Relaxed structures from a DFT study of Sb on In's site at the intrinsic stacking fault on (111) in InP (F-43m)

They can include metastable forms, forms that only their symmetry keeps from distorting, and reference structures, such as a clean host or a free molecule. Many lattices were held, and may come from another functional. Learned potentials proposed many of the starting structures, and made any amorphous part.

A periodic cell with the fault and a point defect at one site (95 In, 96 P and 1 Sb atoms), relaxed in r2SCAN:
192
Lattice="12.6145 -7.283 0 0 14.566 0 0 0 27.4822" pbc="T T T"
P 12.612 -7.282 2.563
P 6.303 -3.64 2.56
P 10.512 -3.642 2.566
P 4.203 0.001 2.563
P 8.406 0.002 2.561
P 12.612 0 2.56
P 2.1 3.643 2.563
P 6.302 3.641 2.566
P 10.511 3.643 2.561
P 4.202 7.283 2.561
P 8.408 7.285 2.561
P 2.1 10.928 2.566
In 8.406 -4.853 3.416
In 2.1 -1.209 3.423
In 6.305 -1.213 3.42
In 10.508 -1.212 3.417
In 0.001 2.427 3.423
In 4.2 2.427 3.424
In 8.409 2.43 3.417
In 12.612 2.427 3.416
In 2.1 6.071 3.42
In 6.307 6.071 3.417
In 10.51 6.07 3.42
In 4.202 9.71 3.417
P 8.403 -4.851 5.99
P 2.1 -1.208 5.998
P 6.304 -1.212 5.994
P 10.505 -1.211 5.99
P 0.002 2.426 5.998
P 4.198 2.426 5.999
P 8.411 2.431 5.99
P 12.613 2.423 5.99
P 2.1 6.069 5.994
P 6.309 6.072 5.99
P 10.511 6.071 5.994
P 4.202 9.707 5.99
In 10.506 -6.063 6.843
In 12.606 -2.425 6.843
In 6.309 1.22 6.844
In 4.209 4.857 6.843
In 0 12.133 6.843
In 4.2 12.134 6.843
In 8.406 -2.426 6.852
In 2.1 1.215 6.876
In 10.51 1.215 6.851
In 8.409 4.857 6.852
In 2.1 8.496 6.852
In 6.305 8.498 6.851
P 10.499 -6.061 9.415
P 8.406 -2.426 9.427
P 12.6 -2.42 9.415
P 6.316 1.222 9.416
P 10.51 1.215 9.424
P 4.215 4.862 9.416
P 8.41 4.858 9.426
P 2.1 8.496 9.426
P 6.305 8.498 9.424
P -0.001 12.125 9.415
P 4.202 12.126 9.416
P 2.1 1.215 9.456
In 6.306 -3.642 10.289
In 10.508 -3.639 10.289
In 4.228 -0.014 10.261
In 8.409 0.001 10.289
In 12.611 0.003 10.289
In 6.308 3.644 10.29
In 10.51 3.641 10.289
In 2.1 3.673 10.26
In 4.204 7.286 10.289
In 8.406 7.284 10.288
In 12.587 7.269 10.261
In 2.101 10.922 10.289
P 4.315 -0.064 12.83
P 2.101 3.776 12.828
P 12.497 7.217 12.828
P 10.514 -3.643 12.872
P 8.429 -0.007 12.868
P 12.607 0.025 12.868
P 6.301 3.641 12.872
P 10.491 3.627 12.868
P 4.207 7.309 12.868
P 8.385 7.276 12.868
P 2.1 10.93 12.872
P 6.323 10.911 12.868
In 8.41 -2.428 13.732
In 12.594 -2.391 13.736
Sb 2.099 1.215 13.706
In 6.345 1.214 13.737
In 10.509 1.215 13.739
In 12.591 4.822 13.737
In 4.222 4.893 13.736
In 8.405 4.855 13.732
In 2.1 8.5 13.732
In 6.306 8.499 13.738
In 10.47 8.496 13.736
In 4.223 12.105 13.736
P 4.205 -2.429 16.317
P 8.408 -2.426 16.314
P 12.612 -2.424 16.316
P 6.309 1.215 16.317
P 10.51 1.215 16.321
P 4.204 4.86 16.316
P 8.408 4.856 16.314
P 12.611 4.854 16.317
P 2.101 8.498 16.314
P 6.306 8.498 16.32
P 10.508 8.498 16.316
P 2.101 1.215 16.42
In 6.308 -3.641 17.177
In 10.51 -3.639 17.172
In 4.222 -0.01 17.195
In 8.41 0 17.176
In 6.306 3.644 17.173
In 10.508 3.642 17.176
In 2.101 3.664 17.195
In -0.001 7.287 17.176
In 4.203 7.287 17.176
In 8.406 7.283 17.176
In 12.595 7.274 17.195
In 2.101 10.924 17.173
P 10.511 -3.641 19.747
P 6.304 3.642 19.747
P 2.1 10.927 19.747
P 6.308 -3.641 19.751
P 4.213 -0.004 19.765
P 8.409 -0.001 19.751
P 10.507 3.642 19.751
P 2.1 3.654 19.765
P -0.001 7.286 19.751
P 4.202 7.287 19.75
P 8.406 7.282 19.75
P 12.603 7.278 19.765
In 8.409 -4.856 20.606
In 12.612 -4.854 20.607
In 2.1 -1.213 20.607
In 6.314 -1.217 20.62
In 10.512 -1.213 20.606
In 4.203 2.429 20.607
In 8.406 2.427 20.606
In 12.611 2.431 20.606
In 2.1 6.08 20.619
In 6.303 6.07 20.606
In 10.501 6.066 20.619
In 4.203 9.714 20.607
P 8.408 -4.855 23.181
P 12.612 -4.854 23.182
P 2.1 -1.213 23.182
P 6.309 -1.215 23.192
P 10.511 -1.213 23.181
P 4.203 2.429 23.182
P 8.406 2.428 23.181
P 12.612 2.43 23.181
P 2.1 6.075 23.192
P 6.304 6.07 23.181
P 10.506 6.068 23.192
P 4.203 9.713 23.181
In 10.51 -6.068 24.04
In 4.202 -2.426 24.04
In 8.412 -2.429 24.044
In 12.612 -2.427 24.04
In 2.101 1.215 24.038
In 6.305 1.215 24.04
In 10.51 1.215 24.038
In 4.203 4.856 24.04
In 8.404 4.854 24.043
In 12.613 4.856 24.04
In 2.101 8.503 24.044
In 6.305 8.498 24.037
P 10.51 -6.067 26.614
P 4.202 -2.426 26.614
P 8.41 -2.428 26.617
P 12.612 -2.427 26.614
P 2.1 1.215 26.613
P 6.304 1.215 26.614
P 10.51 1.215 26.612
P 4.203 4.856 26.614
P 8.405 4.855 26.617
P 12.613 4.857 26.614
P 2.1 8.501 26.617
P 6.305 8.498 26.612
In 12.613 -7.281 27.471
In 6.305 -3.64 27.469
In 10.512 -3.641 27.474
In 4.202 0.001 27.471
In 8.407 0.001 27.469
In 12.612 0.001 27.469
In 2.1 3.642 27.471
In 6.303 3.642 27.474
In 10.51 3.643 27.469
In 4.203 7.284 27.469
In 8.408 7.284 27.469
In 2.1 10.928 27.474

A periodic cell with the fault and a point defect at one site (95 In, 96 P and 1 Sb atoms), relaxed in r2SCAN:
192
Lattice="12.6145 -7.283 0 0 14.566 0 0 0 27.4822" pbc="T T T"
P 6.298 -3.636 2.551
P 10.513 -3.642 2.557
P 0.001 0 2.561
P 4.206 0.001 2.557
P 8.411 0 2.563
P 2.104 3.641 2.557
P 6.319 3.647 2.551
P 10.514 3.641 2.557
P 0.001 7.272 2.552
P 4.206 7.283 2.563
P 8.411 7.284 2.557
P 2.103 10.924 2.557
In 8.4 -4.849 3.399
In 2.105 -1.215 3.414
In 6.306 -1.212 3.418
In 10.513 -1.216 3.418
In 0.001 2.429 3.414
In 4.217 2.434 3.399
In 8.414 2.429 3.418
In 2.104 6.066 3.418
In 6.31 6.071 3.418
In 10.512 6.068 3.414
In 0.001 9.699 3.401
In 4.204 9.711 3.418
P 8.392 -4.844 5.969
P 2.105 -1.214 5.991
P 6.305 -1.21 5.994
P 10.512 -1.217 5.994
P 0.001 2.43 5.99
P 4.223 2.439 5.97
P 8.414 2.429 5.994
P 2.104 6.066 5.994
P 6.31 6.073 5.994
P 10.51 6.069 5.99
P 0.001 9.692 5.971
P 4.202 9.712 5.994
In 10.494 -6.058 6.811
In 8.407 -2.426 6.85
In 2.122 1.225 6.812
In 6.305 8.5 6.85
In 0.001 12.119 6.814
In 4.207 -2.428 6.855
In 6.31 1.217 6.85
In 10.514 1.211 6.85
In 0 4.857 6.854
In 4.209 4.857 6.85
In 8.409 4.855 6.854
In 2.102 8.494 6.85
P 10.421 -6.018 9.378
P 4.201 -2.425 9.431
P 8.394 -2.416 9.424
P 6.326 1.223 9.425
P 10.513 1.196 9.425
P 2.194 1.265 9.379
P 0.001 4.85 9.431
P 4.222 4.866 9.425
P 8.415 4.858 9.43
P 2.103 8.479 9.425
P 6.29 8.506 9.424
P 0.001 12.04 9.382
In 6.304 -3.639 10.295
In 10.494 -3.616 10.293
Sb 0 0.003 10.309
In 4.238 0.003 10.293
In 8.411 0.001 10.292
In 6.312 3.644 10.295
In 10.501 3.614 10.294
In 2.122 3.666 10.293
In 0.001 7.278 10.295
In 4.205 7.283 10.292
In 8.378 7.286 10.293
In 2.116 10.898 10.294
P 6.309 -3.643 12.876
P 10.514 -3.646 12.874
P 4.207 -0.001 12.875
P 8.412 -0.002 12.874
P 2.106 3.638 12.874
P 6.31 3.64 12.876
P 10.516 3.639 12.875
P 0.002 7.28 12.876
P 4.207 7.281 12.874
P 8.413 7.282 12.874
P 2.104 10.922 12.875
P 0.003 14.561 13.045
In 4.207 -2.429 13.738
In 8.412 -2.429 13.736
In 6.311 1.211 13.736
In 10.513 1.211 13.737
In 0.002 4.852 13.738
In 4.207 4.854 13.736
In 8.413 4.854 13.738
In 2.106 8.493 13.737
In 6.309 8.494 13.736
In 10.493 -6.059 13.777
In 2.127 1.224 13.777
In 0.002 12.108 13.779
P 10.501 -6.063 16.35
P 4.207 -2.43 16.32
P 8.412 -2.429 16.317
P 2.122 1.22 16.35
P 6.313 1.212 16.317
P 10.516 1.209 16.317
P 0.004 4.85 16.319
P 4.21 4.854 16.317
P 8.415 4.853 16.319
P 2.107 8.492 16.317
P 6.309 8.494 16.317
P 0.004 12.117 16.352
In 6.311 -3.644 17.173
In 10.513 -3.634 17.188
In 0.004 -0.003 17.157
In 4.22 -0.005 17.188
In 8.414 -0.003 17.172
In 2.11 3.649 17.188
In 6.312 3.639 17.173
In 10.509 3.63 17.189
In 0.004 7.279 17.173
In 4.209 7.28 17.172
In 8.403 7.278 17.188
In 2.114 10.913 17.189
P 6.313 -3.645 19.748
P 0.004 -0.003 19.738
P 8.414 -0.003 19.747
P 6.311 3.638 19.748
P 0.004 7.281 19.748
P 4.209 7.28 19.747
P 10.517 -3.64 19.759
P 4.213 -0.006 19.759
P 2.107 3.643 19.759
P 10.512 3.636 19.76
P 8.41 7.277 19.759
P 2.111 10.919 19.76
In 8.414 -4.858 20.608
In 2.103 -1.215 20.604
In 6.316 -1.22 20.609
In 10.517 -1.212 20.609
In 0.004 2.421 20.604
In 4.21 2.425 20.608
In 8.41 2.422 20.61
In 2.107 6.071 20.61
In 6.308 6.063 20.61
In 10.52 6.068 20.604
In 0.004 9.707 20.608
In 4.214 9.705 20.61
P 8.413 -4.858 23.182
P 2.104 -1.215 23.178
P 6.313 -1.217 23.182
P 10.516 -1.214 23.182
P 0.004 2.423 23.178
P 4.209 2.425 23.182
P 8.411 2.424 23.183
P 2.106 6.069 23.183
P 6.309 6.066 23.183
P 10.518 6.068 23.178
P 0.004 9.708 23.182
P 4.211 9.707 23.183
In 10.516 -6.071 24.037
In 4.207 -2.429 24.031
In 8.415 -2.43 24.039
In 2.106 1.211 24.037
In 6.31 1.21 24.039
In 10.515 1.213 24.039
In 0.004 4.851 24.032
In 4.207 4.853 24.039
In 8.415 4.854 24.032
In 2.107 8.496 24.039
In 6.312 8.493 24.039
In 0.004 12.136 24.037
P 10.515 -6.071 26.611
P 4.204 -2.427 26.604
P 8.412 -2.429 26.613
P 2.105 1.212 26.611
P 6.311 1.212 26.613
P 10.515 1.212 26.613
P 0.003 4.85 26.605
P 4.208 4.854 26.613
P 8.416 4.856 26.605
P 2.106 8.495 26.613
P 6.31 8.495 26.613
P 0.003 12.137 26.611
In 6.306 -3.64 27.46
In 10.516 -3.643 27.466
In 0.003 -0.001 27.468
In 4.207 -0.002 27.466
In 8.413 -0.001 27.47
In 2.105 3.64 27.466
In 6.315 3.643 27.46
In 10.515 3.641 27.466
In 0.003 7.277 27.461
In 4.208 7.281 27.47
In 8.413 7.281 27.466
In 2.106 10.924 27.466

A periodic cell with the fault and a point defect at one site (95 In, 96 P and 1 Sb atoms), relaxed in r2SCAN:
192
Lattice="12.6145 -7.283 0 0 14.566 0 0 0 27.4822" pbc="T T T"
P 6.312 -3.644 2.568
P 10.514 -3.643 2.567
P 0.001 -0.001 2.564
P 4.206 -0.001 2.567
P 8.411 -0.001 2.561
P 2.103 3.64 2.567
P 6.306 3.639 2.569
P 10.514 3.641 2.566
P 0.001 7.286 2.568
P 4.206 7.282 2.561
P 8.412 7.282 2.567
P 2.103 10.924 2.567
In 8.413 -4.857 3.427
In 2.103 -1.214 3.423
In 6.31 -1.214 3.42
In 10.513 -1.214 3.42
In 0.002 2.426 3.423
In 4.204 2.426 3.426
In 8.411 2.426 3.42
In 2.104 6.069 3.42
In 6.308 6.069 3.42
In 10.515 6.069 3.423
In 0.002 9.713 3.426
In 4.207 9.709 3.419
P 8.415 -4.858 6.001
P 2.104 -1.215 5.998
P 6.311 -1.214 5.993
P 10.513 -1.215 5.993
P 0.002 2.425 5.998
P 4.204 2.425 6.001
P 8.413 2.426 5.993
P 2.106 6.068 5.993
P 6.309 6.069 5.993
P 10.516 6.069 5.998
P 0.002 9.713 6.001
P 4.207 9.708 5.993
In 4.209 -2.43 6.847
In 0.003 4.856 6.847
In 8.411 4.854 6.848
In 10.517 -6.072 6.861
In 8.412 -2.428 6.851
In 2.102 1.211 6.861
In 6.311 1.213 6.85
In 10.515 1.212 6.851
In 4.208 4.855 6.851
In 2.105 8.495 6.851
In 6.309 8.496 6.851
In 0.003 12.14 6.861
P 10.519 -6.073 9.436
P 4.211 -2.432 9.42
P 8.411 -2.428 9.425
P 2.103 1.21 9.436
P 6.314 1.213 9.424
P 10.516 1.209 9.425
P 0.003 4.856 9.42
P 4.211 4.855 9.424
P 8.411 4.852 9.42
P 2.106 8.492 9.424
P 6.309 8.496 9.425
P 0.003 12.14 9.436
In 6.311 -3.643 10.288
In 10.516 -3.639 10.281
In 0.004 -0.002 10.316
In 4.214 -0.005 10.279
In 8.414 -0.002 10.288
In 2.106 3.645 10.28
In 6.311 3.639 10.288
In 10.512 3.637 10.281
In 0.004 7.281 10.288
In 4.209 7.281 10.288
In 8.41 7.279 10.281
In 2.11 10.92 10.281
P 6.315 -3.645 12.869
P 10.517 -3.63 12.86
P 0.006 -0.002 12.903
P 4.222 -0.011 12.857
P 8.415 -0.002 12.868
P 6.309 3.637 12.869
P 10.504 3.633 12.859
P 2.106 3.655 12.857
P 0.005 7.284 12.869
P 4.209 7.281 12.867
P 8.403 7.273 12.859
P 2.119 10.916 12.859
In 10.49 -6.057 13.704
In 4.213 -2.433 13.73
In 8.413 -2.428 13.73
In 2.137 1.228 13.7
In 6.314 1.21 13.731
In 10.516 1.21 13.731
In 0.004 4.857 13.73
In 4.21 4.855 13.731
In 8.409 4.85 13.73
In 2.108 8.493 13.73
In 6.309 8.494 13.73
In 0.004 12.106 13.703
P 4.206 -2.429 16.312
P 8.397 -2.415 16.31
P 6.335 1.219 16.31
P 10.513 1.188 16.31
P 2.233 1.284 16.265
P 0.004 4.85 16.312
P 4.227 4.87 16.31
P 8.415 4.854 16.312
P 2.11 8.472 16.31
P 6.289 8.503 16.31
P 10.398 8.56 16.271
P 0.002 12.001 16.271
Sb 0.008 -0.002 17.135
In 6.31 -3.642 17.17
In 10.497 -3.609 17.173
In 4.252 -0.003 17.173
In 8.415 -0.003 17.176
In 6.312 3.64 17.17
In 10.493 3.604 17.174
In 2.127 3.676 17.173
In 0.004 7.278 17.17
In 4.209 7.282 17.176
In 8.371 7.278 17.174
In 2.127 10.888 17.173
P 6.307 -3.642 19.746
P 10.512 -3.641 19.748
P 4.209 -0.001 19.748
P 2.106 3.641 19.748
P 6.311 3.641 19.746
P 10.513 3.636 19.749
P 0.002 7.279 19.746
P 8.408 7.282 19.749
P 2.105 10.92 19.748
P 8.411 -0.002 19.753
P 4.206 7.281 19.752
P -0.001 14.564 19.829
In 8.408 -4.855 20.606
In 2.12 -1.225 20.625
In 6.31 -1.216 20.61
In 10.514 -1.214 20.611
In 0.002 2.446 20.626
In 4.21 2.427 20.606
In 8.41 2.425 20.61
In 2.104 6.069 20.61
In 6.307 6.066 20.611
In 10.495 6.057 20.627
In 0.002 9.705 20.606
In 4.208 9.708 20.61
P 8.411 -4.856 23.181
P 2.111 -1.219 23.197
P 6.309 -1.216 23.185
P 10.514 -1.213 23.185
P 0.001 2.436 23.198
P 4.206 2.427 23.181
P 8.409 2.427 23.185
P 2.102 6.07 23.185
P 6.307 6.067 23.185
P 10.505 6.063 23.199
P 0.001 9.71 23.181
P 4.208 9.71 23.185
In 10.512 -6.069 24.041
In 8.413 -2.428 24.04
In 2.104 1.214 24.041
In 6.307 1.212 24.041
In 10.513 1.215 24.04
In 4.204 4.854 24.041
In 2.104 8.498 24.04
In 6.309 8.495 24.04
In 0.001 12.137 24.041
In 4.212 -2.432 24.053
In 0.001 4.862 24.053
In 8.404 4.851 24.054
P 10.512 -6.069 26.616
P 4.21 -2.431 26.625
P 8.412 -2.429 26.615
P 2.104 1.214 26.616
P 6.307 1.213 26.615
P 10.513 1.215 26.615
P 0.001 4.859 26.626
P 4.205 4.854 26.615
P 8.407 4.852 26.626
P 2.103 8.498 26.615
P 6.31 8.495 26.615
P 0.001 12.137 26.616
In 6.313 -3.645 27.477
In 10.513 -3.643 27.475
In 0.001 -0.001 27.472
In 4.206 -0.001 27.475
In 8.411 0 27.47
In 2.104 3.641 27.475
In 6.304 3.638 27.477
In 10.514 3.641 27.474
In 0.001 7.287 27.477
In 4.206 7.282 27.47
In 8.411 7.282 27.475
In 2.103 10.924 27.475

A periodic cell with the fault and a point defect at one site (95 In, 96 P and 1 Sb atoms), relaxed in r2SCAN:
192
Lattice="12.6145 -7.283 0 0 14.566 0 0 0 27.4822" pbc="T T T"
In 4.229 -0.014 0.031
In 2.105 3.664 0.029
In 12.595 7.268 0.03
P 6.312 -3.643 2.568
P 10.515 -3.643 2.565
P 4.221 -0.01 2.599
P 8.413 -0.004 2.568
P 6.308 3.64 2.566
P 10.511 3.64 2.568
P 2.104 3.656 2.598
P 0.003 7.284 2.567
P 4.205 7.284 2.568
P 8.41 7.279 2.568
P 12.602 7.273 2.599
P 2.104 10.924 2.565
In 8.413 -4.859 3.424
In 2.104 -1.216 3.43
In 6.322 -1.222 3.445
In 10.517 -1.215 3.424
In 0.001 2.427 3.429
In 4.207 2.427 3.43
In 8.41 2.424 3.424
In 2.104 6.082 3.444
In 6.306 6.068 3.424
In 10.502 6.06 3.445
In 0.001 9.712 3.424
In 4.208 9.712 3.423
P 8.413 -4.857 5.999
P 2.105 -1.216 6.004
P 6.316 -1.219 6.016
P 10.515 -1.216 5.999
P 0.001 2.427 6.004
P 4.208 2.427 6.004
P 8.411 2.426 5.999
P 2.105 6.075 6.015
P 6.308 6.067 5.999
P 10.507 6.064 6.016
P 0.002 9.711 5.998
P 4.207 9.711 5.998
In 10.514 -6.07 6.86
In 4.208 -2.429 6.86
In 8.418 -2.432 6.864
In 2.105 1.213 6.856
In 6.31 1.213 6.86
In 10.515 1.213 6.853
In 0.002 4.855 6.86
In 4.207 4.855 6.86
In 8.405 4.85 6.864
In 2.105 8.503 6.863
In 6.309 8.496 6.853
In 0.002 12.137 6.86
P 10.515 -6.07 9.433
P 4.207 -2.429 9.433
P 8.415 -2.43 9.436
P 2.105 1.213 9.43
P 6.31 1.213 9.433
P 10.515 1.213 9.427
P 0.002 4.854 9.433
P 4.208 4.854 9.433
P 8.409 4.852 9.436
P 2.105 8.499 9.436
P 6.31 8.495 9.427
P 0.003 12.137 9.433
In 6.31 -3.644 10.29
In 10.516 -3.643 10.296
In 0.003 -0.001 10.291
In 4.207 -0.001 10.291
In 8.414 0 10.29
In 2.105 3.64 10.291
In 6.308 3.639 10.297
In 10.515 3.639 10.29
In 0.002 7.282 10.29
In 4.209 7.282 10.29
In 8.411 7.283 10.29
In 2.105 10.925 10.296
P 10.514 -3.643 12.875
P 0.004 -0.001 12.871
P 4.207 -0.001 12.871
P 8.414 0.001 12.868
P 2.105 3.639 12.871
P 6.311 3.64 12.876
P 10.517 3.638 12.869
P 0.001 7.281 12.869
P 4.21 7.281 12.869
P 8.412 7.284 12.869
P 2.105 10.923 12.875
P 6.309 10.921 12.869
In 10.515 -6.072 13.729
In 4.209 -2.429 13.729
In 8.408 -2.427 13.724
In 2.105 1.212 13.732
In 6.31 1.211 13.729
In 10.515 1.212 13.732
In 0.004 4.854 13.729
In 4.206 4.855 13.729
In 8.417 4.856 13.724
In 2.105 8.491 13.724
In 6.31 8.495 13.733
In 0.001 12.137 13.729
P 10.516 -6.07 16.309
P 4.207 -2.43 16.308
P 8.403 -2.423 16.302
P 2.106 1.212 16.312
P 6.311 1.214 16.308
P 10.516 1.212 16.313
P 0.002 4.853 16.308
P 4.209 4.854 16.308
P 8.424 4.86 16.302
P 2.105 8.484 16.302
P 6.311 8.495 16.313
P 0.004 12.136 16.308
In 10.505 -3.637 17.148
In 6.321 3.647 17.148
In 2.106 10.912 17.149
In 6.308 -3.642 17.167
In 0.003 -0.002 17.164
In 4.21 -0.002 17.163
In 8.411 0.001 17.166
In 2.106 3.641 17.163
In 10.518 3.641 17.167
In 0.003 7.279 17.167
In 4.209 7.279 17.166
In 8.415 7.284 17.166
P 10.496 -3.632 19.717
P 0.001 -0.002 19.739
P 4.21 -0.002 19.739
P 8.411 0.001 19.741
P 2.105 3.642 19.739
P 10.518 3.64 19.742
P 6.328 3.651 19.718
P 0.002 7.279 19.742
P 4.209 7.279 19.742
P 8.415 7.284 19.742
P 2.105 10.903 19.719
P 6.307 10.923 19.742
In 8.41 -4.855 20.599
In 12.597 -4.845 20.561
In 6.312 -1.216 20.6
In 10.512 -1.214 20.599
In 4.227 2.437 20.561
In 8.414 2.429 20.599
In 2.106 6.069 20.599
In 6.313 6.069 20.599
In 10.515 6.067 20.6
In 0.004 9.706 20.6
In 4.207 9.707 20.599
In 2.106 13.33 20.563
P 12.519 -4.802 23.127
P 4.303 2.479 23.128
P 2.106 13.247 23.131
P 6.309 -1.214 23.177
P 10.5 -1.203 23.174
P 8.429 2.434 23.174
P 2.106 6.065 23.176
P 6.325 6.079 23.174
P 10.517 6.069 23.177
P 0.002 9.692 23.175
P 4.209 9.692 23.175
P 8.394 9.717 23.175
In 8.411 -2.428 24.038
In 12.602 -2.401 24.037
Sb 2.104 1.214 24.046
In 6.342 1.211 24.038
In 10.514 1.214 24.039
In 12.602 4.828 24.038
In 4.223 4.88 24.037
In 8.415 4.855 24.038
In 2.105 8.493 24.038
In 6.309 8.495 24.039
In 10.481 8.494 24.038
In 4.225 12.111 24.039
P 10.515 -6.071 26.615
P 4.207 -2.429 26.615
P 8.411 -2.429 26.614
P 6.309 1.212 26.615
P 10.514 1.212 26.616
P 0.003 4.853 26.614
P 4.207 4.853 26.614
P 8.413 4.854 26.614
P 2.104 8.494 26.613
P 6.309 8.495 26.616
P 0.002 12.137 26.615
P 2.106 1.21 26.761
In 6.31 -3.644 27.475
In 10.513 -3.643 27.473
In 8.412 -0.002 27.475
In 6.311 3.641 27.473
In 10.514 3.639 27.475
In 0.001 7.282 27.475
In 4.207 7.282 27.475
In 8.411 7.281 27.475
In 2.105 10.921 27.473

A periodic cell with the fault and a point defect at one site (95 In, 96 P and 1 Sb atoms), relaxed in r2SCAN:
192
Lattice="12.6145 -7.283 0 0 14.566 0 0 0 27.4822" pbc="T T T"
In 6.307 -3.641 0.007
In 8.409 0.001 0.005
In 6.307 3.642 0.007
In 0 7.284 0.007
In 4.204 7.283 0.005
In 10.494 -3.57 0.055
In 4.275 -0.019 0.055
In 10.46 3.591 0.055
In 2.12 3.713 0.055
In 8.339 7.264 0.055
In 2.155 10.874 0.054
P 0 0.001 2.171
P 6.306 -3.64 2.578
P 10.52 -3.637 2.608
P 4.204 -0.008 2.608
P 8.41 0.001 2.579
P 2.094 3.646 2.608
P 6.308 3.643 2.579
P 10.505 3.647 2.608
P 0 7.283 2.578
P 4.205 7.284 2.579
P 8.41 7.275 2.608
P 2.11 10.93 2.608
In 2.001 -1.154 3.329
In 0 2.311 3.33
In 10.614 6.129 3.33
In 8.407 -4.853 3.432
In 6.311 -1.216 3.449
In 10.513 -1.208 3.449
In 4.207 2.43 3.432
In 8.405 2.427 3.449
In 2.101 6.075 3.449
In 6.304 6.067 3.449
In 0 9.709 3.432
In 4.21 9.71 3.449
P 2.081 -1.201 5.931
P 0 2.404 5.932
P 10.533 6.082 5.932
P 8.412 -4.856 6.008
P 6.308 -1.212 6.018
P 10.511 -1.213 6.018
P 4.202 2.427 6.008
P 8.41 2.428 6.018
P 2.103 6.07 6.018
P 6.306 6.071 6.018
P 0 9.714 6.008
P 4.205 9.71 6.018
In 10.525 -6.076 6.84
In 4.178 -2.412 6.829
In 2.089 1.207 6.839
In 0 4.826 6.829
In 8.436 4.872 6.829
In 0 12.155 6.84
In 8.409 -2.431 6.87
In 6.304 1.218 6.87
In 10.517 1.216 6.87
In 4.206 4.851 6.87
In 2.098 8.499 6.87
In 6.311 8.501 6.869
P 10.516 -6.07 9.419
P 4.194 -2.421 9.413
P 8.409 -2.428 9.442
P 2.099 1.212 9.419
P 6.307 1.216 9.442
P 10.514 1.214 9.442
P 0 4.843 9.413
P 4.206 4.855 9.442
P 8.421 4.862 9.413
P 2.101 8.497 9.442
P 6.308 8.499 9.442
P 0 12.143 9.419
In 6.297 -3.635 10.288
In 10.514 -3.646 10.291
In 0 0.001 10.291
In 4.199 0.002 10.291
In 8.41 0.001 10.299
In 2.101 3.636 10.291
In 6.318 3.648 10.288
In 10.516 3.647 10.291
In 0 7.271 10.288
In 4.205 7.284 10.299
In 8.416 7.285 10.291
In 2.099 10.93 10.291
P 6.303 -3.639 12.873
P 10.512 -3.644 12.874
P 0 0 12.873
P 4.203 0.002 12.874
P 8.41 0 12.88
P 2.103 3.639 12.874
P 6.312 3.644 12.873
P 10.514 3.643 12.874
P 0 7.278 12.873
P 4.205 7.283 12.88
P 8.412 7.285 12.874
P 2.1 10.926 12.874
In 10.514 -6.07 13.738
In 4.201 -2.425 13.736
In 8.408 -2.429 13.735
In 2.101 1.213 13.738
In 6.306 1.216 13.735
In 10.514 1.214 13.734
In 0 4.851 13.736
In 4.206 4.854 13.734
In 8.413 4.857 13.736
In 2.1 8.497 13.734
In 6.308 8.499 13.735
In 0 12.141 13.738
P 10.514 -6.07 16.321
P 4.203 -2.426 16.317
P 8.412 -2.429 16.318
P 2.1 1.213 16.321
P 6.305 1.213 16.318
P 10.513 1.216 16.318
P 0 4.854 16.317
P 4.203 4.854 16.318
P 8.411 4.857 16.317
P 2.102 8.499 16.318
P 6.309 8.496 16.318
P 0 12.141 16.322
In 6.306 -3.64 17.17
In 10.514 -3.643 17.177
In 0 0 17.186
In 4.203 -0.001 17.177
In 8.41 0 17.172
In 2.1 3.64 17.177
In 6.309 3.643 17.17
In 10.513 3.644 17.177
In 0 7.282 17.17
In 4.205 7.283 17.172
In 8.412 7.282 17.177
In 2.102 10.927 17.177
P 6.302 -3.638 19.745
P 6.312 3.645 19.746
P 0 7.277 19.745
P 10.516 -3.644 19.755
P 0 0 19.766
P 4.2 -0.002 19.755
P 8.41 0 19.75
P 2.098 3.639 19.755
P 10.513 3.647 19.755
P 4.205 7.283 19.75
P 8.414 7.281 19.755
P 2.101 10.93 19.755
In 8.404 -4.852 20.596
In 2.101 -1.213 20.632
In 6.306 -1.212 20.608
In 10.512 -1.216 20.608
In 0 2.426 20.632
In 4.21 2.431 20.596
In 8.412 2.428 20.608
In 2.103 6.067 20.608
In 6.309 6.071 20.608
In 10.514 6.07 20.632
In 0 9.705 20.596
In 4.203 9.711 20.608
P 8.386 -4.842 23.17
P 2.095 -1.209 23.215
P 6.302 -1.211 23.185
P 10.512 -1.219 23.185
P 0 2.42 23.215
P 4.227 2.441 23.17
P 8.414 2.431 23.185
P 2.102 6.064 23.185
P 6.312 6.072 23.185
P 10.519 6.074 23.215
P 0 9.685 23.17
P 4.2 9.714 23.185
In 4.202 -2.425 24.048
In 8.405 -2.421 24.041
In 6.315 1.215 24.041
In 10.509 1.207 24.041
In 0 4.853 24.049
In 4.209 4.862 24.041
In 8.412 4.857 24.048
In 2.105 8.49 24.041
In 6.299 8.498 24.041
In 10.474 -6.047 24.058
In 2.139 1.236 24.058
In 0 12.096 24.058
Sb 0 0.001 26.502
P 4.206 -2.427 26.627
P 8.394 -2.415 26.616
P 6.325 1.222 26.616
P 10.509 1.195 26.616
P 0 4.858 26.628
P 4.22 4.867 26.616
P 8.408 4.855 26.627
P 2.105 8.479 26.616
P 6.289 8.505 26.616
P 10.377 -5.99 26.667
P 2.237 1.292 26.667
P 0 11.983 26.666
